Computed properties of Cs2ZrF4Br2 (P4/mmm)

The formula and the starting structure were drawn at random, so another structure may well be more stable.

Method
We optimised the atoms and lattice with plane-wave PBE in our DFT code, keeping the symmetry. For comparison we relaxed it with the machine-learned potential PET-MAD-S 1.6.

Computing times, on virtual CPUs of a shared Intel Xeon (Granite Rapids) server
Method | k-points | One run
PBE (our DFT code) | 7×7×3 | 36 s on 1 CPU
SCAN (VASP) | 7×7×3 | not given
PET-MAD-S 1.6 | n/a | under 1 s on 1 CPU
One run is the wall time to compute the 9-atom cell from scratch, at fixed geometry with those k-points, plus any analysis of its bands, orbitals and charges, which differs between methods.

A machine-learned potential finds that this structure, once disturbed, distorts and gains at least 16 meV per atom. The density of states is a broadened average over interpolated bands, and can be 20% or more from the value at the Fermi level itself. The formation energy's elemental references include the Br2 molecule.

Structure
The crystal is tetragonal (P4/mmm). Its primitive cell in JSON:
{"lattice_angstrom": [[0.0, 4.5179, 0.0], [0.0, 0.0, 4.5179], [12.3352, 0.0, 0.0]], "species": ["F", "F", "F", "F", "Br", "Br", "Zr", "Cs", "Cs"], "fractional": [[0.0, 0.5, 0.5], [0.0, 0.0, 0.3393], [0.0, 0.0, 0.6607], [0.5, 0.0, 0.5], [0.5, 0.0, 0.0], [0.0, 0.5, 0.0], [0.0, 0.0, 0.5], [0.5, 0.5, 0.2068], [0.5, 0.5, 0.7932]]}

Properties
Property | PBE | PET-MAD-S 1.6
Formation energy (eV/atom) | −2.496 | −2.731
Volume per atom (Å³) | 27.98 | 25.19
Density of states at E_F (states/eV per atom) | 0.43 | n/a
Highest phonon at Γ (cm⁻¹) | 554 | 558

It has no band gap in PBE, and the states at the Fermi level are mainly Br p and Zr d.

Stability
At 0 K, PBE finds almost no stiffness against one strain.